Relaxed structures: I4/mmm Ba4Sb2O(101) on Cmc21 Si2N2O(110)

2 cells of Ba4Sb2O(101) on 4 of Si2N2O(110), with [010] along [1-10]; the film is strained by +2.2% and −0.6% in the plane and −0.4% along its normal. The learned potential PET-MAD placed the film on the substrate, for up to three pairs of terminations. DFT then relaxed up to 6 Å on each side of the interface, with the rest of the substrate held and the rest of the film rigid, and the same atoms of each slab alone.

The slab of Cmc21 Si2N2O(110) alone (64 N, 32 O and 64 Si atoms), relaxed in r2SCAN+rVV10:
160
Lattice="0 5.2174 0 -19.3954 0 0 0 0 30.24" pbc="T T F"
N -18.668 2.259 6.573
N -13.819 2.259 6.573
N -8.97 2.259 6.573
N -4.121 2.259 6.573
Si -17.165 2.621 6.989
Si -12.316 2.621 6.989
Si -7.467 2.621 6.989
Si -2.618 2.621 6.989
O -16.581 4.103 7.099
O -11.732 4.103 7.099
O -6.883 4.103 7.099
O -2.034 4.103 7.099
N -16.215 1.462 7.731
N -11.366 1.462 7.731
N -6.517 1.462 7.731
N -1.668 1.462 7.731
Si -19.368 1.683 7.973
Si -14.519 1.683 7.973
Si -9.67 1.683 7.973
Si -4.821 1.683 7.973
Si -16.969 0.007 8.252
Si -12.12 0.007 8.252
Si -7.272 0.007 8.252
Si -2.423 0.007 8.252
N -18.65 0.19 8.54
N -13.802 0.19 8.54
N -8.953 0.19 8.54
N -4.104 0.19 8.54
O -19.175 2.77 9.207
O -14.326 2.77 9.207
O -9.477 2.77 9.207
O -4.628 2.77 9.207
Si -14.55 4.314 9.658
Si -9.701 4.314 9.658
Si -4.852 4.314 9.658
Si -0.003 4.314 9.658
N -16.228 4.71 9.716
N -11.379 4.71 9.716
N -6.53 4.71 9.716
N -1.681 4.71 9.716
N -18.648 4.506 11.196
N -13.799 4.506 11.196
N -8.95 4.506 11.196
N -4.102 4.506 11.196
Si -16.975 4.879 11.26
Si -12.126 4.879 11.26
Si -7.278 4.879 11.26
Si -2.429 4.879 11.26
O -16.716 1.174 11.79
O -11.867 1.174 11.79
O -7.019 1.174 11.79
O -2.17 1.174 11.79
N -16.222 3.775 12.351
N -11.373 3.775 12.351
N -6.524 3.775 12.351
N -1.675 3.775 12.351
Si -14.548 4.005 12.667
Si -9.699 4.005 12.667
Si -4.85 4.005 12.667
Si -0.001 4.005 12.667
Si -16.972 2.328 12.905
Si -12.123 2.328 12.905
Si -7.274 2.328 12.905
Si -2.425 2.328 12.905
N -18.646 2.558 13.221
N -13.797 2.558 13.221
N -8.948 2.558 13.221
N -4.1 2.558 13.221
O -19.141 5.16 13.781
O -14.292 5.16 13.781
O -9.443 5.16 13.781
O -4.594 5.16 13.781
Si -14.548 1.455 14.317
Si -9.699 1.455 14.317
Si -4.85 1.455 14.317
Si -0.001 1.455 14.317
N -16.222 1.84 14.382
N -11.373 1.84 14.382
N -6.524 1.84 14.382
N -1.675 1.84 14.382
N -18.646 1.605 15.858
N -13.797 1.605 15.858
N -8.948 1.605 15.858
N -4.1 1.605 15.858
Si -16.972 1.991 15.924
Si -12.123 1.991 15.924
Si -7.274 1.991 15.924
Si -2.425 1.991 15.924
O -16.716 3.503 16.459
O -11.867 3.503 16.459
O -7.019 3.503 16.459
O -2.17 3.503 16.459
N -16.222 0.887 17.019
N -11.373 0.887 17.019
N -6.524 0.887 17.019
N -1.675 0.887 17.019
Si -14.548 1.118 17.335
Si -9.699 1.118 17.335
Si -4.85 1.118 17.335
Si -0.001 1.118 17.335
Si -16.972 4.658 17.573
Si -12.123 4.658 17.573
Si -7.274 4.658 17.573
Si -2.425 4.658 17.573
N -18.646 4.888 17.889
N -13.797 4.888 17.889
N -8.948 4.888 17.889
N -4.1 4.888 17.889
O -19.141 2.272 18.45
O -14.292 2.272 18.45
O -9.443 2.272 18.45
O -4.594 2.272 18.45
Si -14.552 3.783 18.98
Si -9.703 3.783 18.98
Si -4.854 3.783 18.98
Si -0.005 3.783 18.98
N -16.225 4.162 19.047
N -11.376 4.162 19.048
N -6.527 4.162 19.048
N -1.678 4.162 19.047
N -18.652 3.951 20.527
N -13.803 3.951 20.527
N -8.954 3.951 20.527
N -4.105 3.951 20.527
Si -16.973 4.357 20.588
Si -12.124 4.357 20.588
Si -7.275 4.356 20.588
Si -2.426 4.357 20.588
O -16.762 0.688 21.032
O -11.913 0.688 21.032
O -7.065 0.688 21.032
O -2.216 0.688 21.032
N -16.224 3.267 21.713
N -11.375 3.267 21.713
N -6.527 3.267 21.713
N -1.678 3.268 21.713
Si -19.392 3.445 21.994
Si -14.543 3.444 21.993
Si -9.694 3.444 21.994
Si -4.845 3.444 21.993
Si -16.94 1.766 22.276
Si -12.091 1.766 22.276
Si -7.242 1.766 22.276
Si -2.393 1.767 22.276
N -18.636 1.996 22.529
N -13.787 1.996 22.529
N -8.938 1.996 22.529
N -4.089 1.996 22.529
O -18.997 4.566 23.144
O -14.148 4.566 23.144
O -9.299 4.566 23.144
O -4.45 4.566 23.144
Si -14.735 0.828 23.261
Si -9.887 0.828 23.261
Si -5.038 0.828 23.261
Si -0.189 0.828 23.261
N -16.24 1.184 23.669
N -11.391 1.184 23.669
N -6.542 1.184 23.669
N -1.693 1.184 23.669

The strained slab of I4/mmm Ba4Sb2O(101) alone (40 Ba, 10 O and 20 Sb atoms), relaxed in r2SCAN+rVV10:
70
Lattice="0 5.2174 0 -19.3954 0 0 0 0 38.4" pbc="T T F"
Ba -3.568 2.43 7.308
Ba -13.265 5.039 7.308
O -13.961 2.417 7.543
O -4.263 5.026 7.543
Ba -16.241 2.424 8.53
Ba -6.543 5.032 8.53
Sb -0.459 2.43 9.156
Sb -10.156 5.039 9.156
Ba -12.412 2.431 9.719
Ba -2.714 5.039 9.719
Sb -5.332 2.422 10.503
Sb -15.03 5.031 10.503
Ba -8.845 2.427 11.443
Ba -18.543 5.036 11.443
O -11.857 2.429 12.3
Ba -2.164 2.432 12.302
Ba -11.861 5.041 12.302
O -2.159 5.038 12.3
Ba -14.945 2.401 13.17
Ba -5.247 5.01 13.17
Sb -18.361 2.437 14.107
Sb -8.664 5.046 14.107
Ba -11.121 2.435 14.816
Ba -1.423 5.043 14.816
Sb -3.877 2.429 15.524
Sb -13.574 5.038 15.524
Ba -7.294 2.465 16.463
Ba -16.991 5.074 16.463
O -10.371 2.429 17.328
Ba -0.678 2.432 17.331
Ba -10.375 5.041 17.331
O -0.673 5.038 17.328
Ba -13.459 2.401 18.199
Ba -3.761 5.01 18.199
Sb -16.876 2.437 19.135
Sb -7.178 5.046 19.135
Ba -9.635 2.435 19.845
Ba -19.333 5.043 19.845
Sb -2.391 2.429 20.553
Sb -12.088 5.038 20.553
Ba -5.808 2.465 21.491
Ba -15.506 5.074 21.491
Ba -18.587 2.432 22.359
O -8.885 2.429 22.357
O -18.583 5.038 22.357
Ba -8.89 5.041 22.359
Ba -11.973 2.401 23.227
Ba -2.275 5.01 23.227
Sb -15.39 2.437 24.164
Sb -5.692 5.046 24.164
Ba -8.149 2.435 24.873
Ba -17.847 5.043 24.873
Sb -0.905 2.429 25.581
Sb -10.602 5.038 25.581
Ba -4.486 2.433 26.628
Ba -14.184 5.042 26.628
Ba -17.076 2.431 27.368
Ba -7.379 5.04 27.368
O -7.03 2.432 27.475
O -16.728 5.04 27.475
Ba -10.687 2.432 28.084
Ba -0.989 5.04 28.084
Sb -13.984 2.433 29.395
Sb -4.287 5.041 29.395
Ba -6.987 2.434 30.082
Ba -16.685 5.043 30.082
Sb -19.002 2.43 30.182
Sb -9.304 5.038 30.182
Ba -2.719 2.434 31.089
Ba -12.417 5.043 31.089

The interface (40 Ba, 64 N, 42 O, 20 Sb and 64 Si atoms), relaxed in r2SCAN+rVV10:
230
Lattice="0 5.2174 0 -19.3954 0 0 0 0 56" pbc="T T F"
N -18.668 2.259 6.824
N -13.819 2.259 6.824
N -8.97 2.259 6.824
N -4.121 2.259 6.824
Si -17.165 2.621 7.24
Si -12.316 2.621 7.24
Si -7.467 2.621 7.24
Si -2.618 2.621 7.24
O -16.581 4.103 7.35
O -11.732 4.103 7.35
O -6.883 4.103 7.35
O -2.034 4.103 7.35
N -16.215 1.462 7.982
N -11.366 1.462 7.982
N -6.517 1.462 7.982
N -1.668 1.462 7.982
Si -19.368 1.683 8.223
Si -14.519 1.683 8.223
Si -9.67 1.683 8.223
Si -4.821 1.683 8.223
Si -16.969 0.007 8.503
Si -12.12 0.007 8.503
Si -7.272 0.007 8.503
Si -2.423 0.007 8.503
N -18.65 0.19 8.791
N -13.802 0.19 8.791
N -8.953 0.19 8.791
N -4.104 0.19 8.791
O -19.175 2.77 9.458
O -14.326 2.77 9.458
O -9.477 2.77 9.458
O -4.628 2.77 9.458
Si -14.55 4.314 9.909
Si -9.701 4.314 9.909
Si -4.852 4.314 9.909
Si -0.003 4.314 9.909
N -16.228 4.71 9.967
N -11.379 4.71 9.967
N -6.53 4.71 9.967
N -1.681 4.71 9.967
N -18.648 4.506 11.447
N -13.799 4.506 11.447
N -8.95 4.506 11.447
N -4.102 4.506 11.447
Si -16.975 4.879 11.511
Si -12.126 4.879 11.511
Si -7.278 4.879 11.511
Si -2.429 4.879 11.511
O -16.716 1.174 12.041
O -11.867 1.174 12.041
O -7.019 1.174 12.041
O -2.17 1.174 12.041
N -16.222 3.775 12.602
N -11.373 3.775 12.602
N -6.524 3.775 12.602
N -1.675 3.775 12.602
Si -14.548 4.005 12.918
Si -9.699 4.005 12.918
Si -4.85 4.005 12.918
Si -0.001 4.005 12.918
Si -16.972 2.328 13.156
Si -12.123 2.328 13.156
Si -7.274 2.328 13.156
Si -2.425 2.328 13.156
N -18.646 2.558 13.472
N -13.797 2.558 13.472
N -8.948 2.558 13.472
N -4.1 2.558 13.472
O -19.141 5.16 14.032
O -14.292 5.16 14.032
O -9.443 5.16 14.032
O -4.594 5.16 14.032
Si -14.548 1.455 14.567
Si -9.699 1.455 14.567
Si -4.85 1.455 14.567
Si -0.001 1.455 14.567
N -16.222 1.84 14.632
N -11.373 1.84 14.632
N -6.524 1.84 14.632
N -1.675 1.84 14.632
N -18.646 1.605 16.109
N -13.797 1.605 16.109
N -8.948 1.605 16.109
N -4.1 1.605 16.109
Si -16.972 1.991 16.174
Si -12.123 1.991 16.174
Si -7.274 1.991 16.174
Si -2.425 1.991 16.174
O -16.716 3.503 16.71
O -11.867 3.503 16.71
O -7.019 3.503 16.71
O -2.17 3.503 16.71
N -16.222 0.887 17.27
N -11.373 0.887 17.27
N -6.524 0.887 17.27
N -1.675 0.887 17.27
Si -14.548 1.118 17.586
Si -9.699 1.118 17.586
Si -4.85 1.118 17.586
Si -0.001 1.118 17.586
Si -16.972 4.658 17.824
Si -12.123 4.658 17.824
Si -7.274 4.658 17.824
Si -2.425 4.658 17.824
N -18.646 4.888 18.14
N -13.797 4.888 18.14
N -8.948 4.888 18.14
N -4.1 4.888 18.14
O -19.141 2.272 18.7
O -14.292 2.272 18.7
O -9.443 2.272 18.7
O -4.594 2.272 18.7
Si -14.55 3.78 19.239
Si -9.706 3.783 19.229
Si -4.855 3.784 19.234
Si -0.004 3.784 19.232
N -6.53 4.149 19.295
N -16.224 4.151 19.299
N -11.382 4.152 19.301
N -1.678 4.161 19.299
N -13.814 3.944 20.795
N -18.649 3.971 20.771
N -8.96 3.976 20.768
N -4.114 3.992 20.781
Si -16.975 4.386 20.829
Si -12.144 4.379 20.831
Si -7.291 4.413 20.814
Si -2.441 4.426 20.818
O -16.798 0.74 21.202
O -12.002 0.738 21.198
O -7.105 0.774 21.154
O -2.312 0.793 21.159
N -16.241 3.337 22.024
N -11.403 3.323 22.007
N -6.55 3.38 22.016
N -1.7 3.376 22.002
Si -9.696 3.488 22.242
Si -19.385 3.514 22.251
Si -14.535 3.501 22.297
Si -4.842 3.572 22.277
Si -7.266 1.792 22.425
Si -2.439 1.815 22.435
Si -16.96 1.768 22.462
Si -12.129 1.76 22.47
N -18.632 2.084 22.83
N -8.941 2.058 22.801
N -13.783 2.079 22.915
N -4.087 2.154 22.876
O -19.057 4.649 23.42
O -9.357 4.619 23.409
O -14.213 4.632 23.48
O -4.52 4.714 23.464
N -6.559 1.248 23.819
N -1.724 1.223 23.805
Si -9.753 0.971 23.924
Si -0.077 1.005 23.931
N -16.259 1.218 23.867
N -11.403 1.194 23.851
Si -14.618 0.977 24.019
Si -4.915 1.087 24.003
Ba -7.091 3.909 24.949
Ba -2.334 3.949 25.049
Ba -16.887 3.801 25.061
Ba -11.967 3.732 25.161
Sb -19.081 1.125 26.402
Sb -9.171 1.092 26.362
Sb -14.183 1.056 26.607
Sb -4.523 1.397 26.571
Ba -7.405 2.826 28.546
Ba -16.933 0.4 28.724
Ba -1.528 2.797 28.782
Ba -11.272 0.398 28.851
O -11.611 3.004 29.431
O -1.926 0.229 29.506
Ba -13.907 2.942 30.032
Ba -4.227 0.27 30.085
Sb -7.917 0.314 30.908
Sb -17.614 2.923 30.908
Ba -0.676 0.312 31.618
Ba -10.374 2.921 31.618
Sb -12.827 0.306 32.326
Sb -3.129 2.915 32.326
Ba -16.244 0.342 33.265
Ba -6.547 2.951 33.265
O -19.322 0.306 34.13
Ba -9.628 0.309 34.133
Ba -19.326 2.918 34.133
O -9.624 2.915 34.13
Ba -3.014 0.279 35.001
Ba -12.712 2.887 35.001
Sb -6.431 0.314 35.937
Sb -16.128 2.923 35.937
Ba -18.586 0.312 36.647
Ba -8.888 2.921 36.647
Sb -11.341 0.306 37.355
Sb -1.643 2.915 37.355
Ba -14.758 0.342 38.293
Ba -5.061 2.951 38.293
O -17.836 0.306 39.159
Ba -8.142 0.309 39.161
Ba -17.84 2.918 39.161
O -8.138 2.915 39.159
Ba -1.528 0.279 40.029
Ba -11.226 2.887 40.029
Sb -4.945 0.314 40.966
Sb -14.643 2.923 40.966
Ba -17.1 0.312 41.675
Ba -7.402 2.921 41.675
Sb -9.855 0.306 42.383
Sb -0.158 2.915 42.383
Ba -13.273 0.342 43.322
Ba -3.575 2.951 43.322
O -16.35 0.306 44.188
Ba -6.657 0.309 44.19
Ba -16.354 2.918 44.19
O -6.652 2.915 44.188
Ba -19.389 0.313 45.05
Ba -9.691 2.921 45.05
Sb -3.484 0.318 46.008
Sb -13.181 2.927 46.008
Ba -15.814 0.313 46.764
Ba -6.117 2.922 46.764
Sb -8.367 0.311 47.32
Sb -18.064 2.919 47.32
Ba -12.01 0.317 48.014
Ba -2.313 2.925 48.014
O -14.303 0.325 48.946
O -4.606 2.933 48.946
Ba -5.314 0.313 49.186
Ba -15.012 2.922 49.186

The strained slab of I4/mmm Ba4Sb2O(101) alone (40 Ba, 10 O and 20 Sb atoms), relaxed in r2SCAN+rVV10:
70
Lattice="0 5.2174 0 -19.3954 0 0 0 0 38.4" pbc="T T F"
Ba -6.112 0.235 7.307
Ba -15.808 2.845 7.306
Sb -9.253 0.23 8.184
Sb -18.949 2.839 8.184
Ba -1.927 0.231 8.332
Ba -11.625 2.842 8.333
Sb -14.28 0.234 9.002
Sb -4.583 2.841 9.002
Ba -17.613 0.234 10.282
Ba -7.916 2.842 10.282
O -1.832 0.232 10.932
O -11.531 2.842 10.934
Ba -11.191 0.234 11.009
Ba -1.493 2.841 11.009
Ba -4.381 0.235 11.785
Ba -14.079 2.844 11.786
Sb -7.974 0.235 12.817
Sb -17.672 2.844 12.817
Ba -0.734 0.233 13.526
Ba -10.431 2.842 13.526
Sb -12.885 0.227 14.234
Sb -3.187 2.836 14.234
Ba -16.302 0.264 15.173
Ba -6.604 2.873 15.173
O -19.379 0.228 16.038
Ba -9.686 0.231 16.041
Ba -19.384 2.839 16.041
O -9.681 2.836 16.038
Ba -3.072 0.2 16.909
Ba -12.769 2.808 16.909
Sb -6.488 0.235 17.846
Sb -16.186 2.844 17.846
Ba -18.643 0.233 18.555
Ba -8.946 2.842 18.555
Sb -11.399 0.227 19.263
Sb -1.701 2.836 19.263
Ba -14.816 0.264 20.202
Ba -5.118 2.873 20.202
O -17.893 0.228 21.067
Ba -8.2 0.231 21.069
Ba -17.898 2.839 21.069
O -8.195 2.836 21.067
Ba -1.586 0.2 21.938
Ba -11.283 2.808 21.938
Sb -5.002 0.235 22.874
Sb -14.7 2.844 22.874
Ba -17.157 0.233 23.584
Ba -7.46 2.842 23.584
Sb -9.913 0.227 24.292
Sb -0.215 2.836 24.292
Ba -13.33 0.264 25.23
Ba -3.632 2.873 25.23
O -16.407 0.228 26.096
Ba -6.714 0.231 26.098
Ba -16.412 2.839 26.098
O -6.71 2.836 26.096
Ba -0.051 0.234 26.958
Ba -9.749 2.843 26.958
Sb -3.541 0.239 27.917
Sb -13.239 2.848 27.917
Ba -15.872 0.234 28.672
Ba -6.174 2.843 28.672
Sb -8.424 0.232 29.228
Sb -18.122 2.841 29.228
Ba -12.068 0.238 29.922
Ba -2.37 2.847 29.922
O -14.361 0.246 30.855
O -4.663 2.855 30.855
Ba -5.371 0.234 31.095
Ba -15.069 2.843 31.095
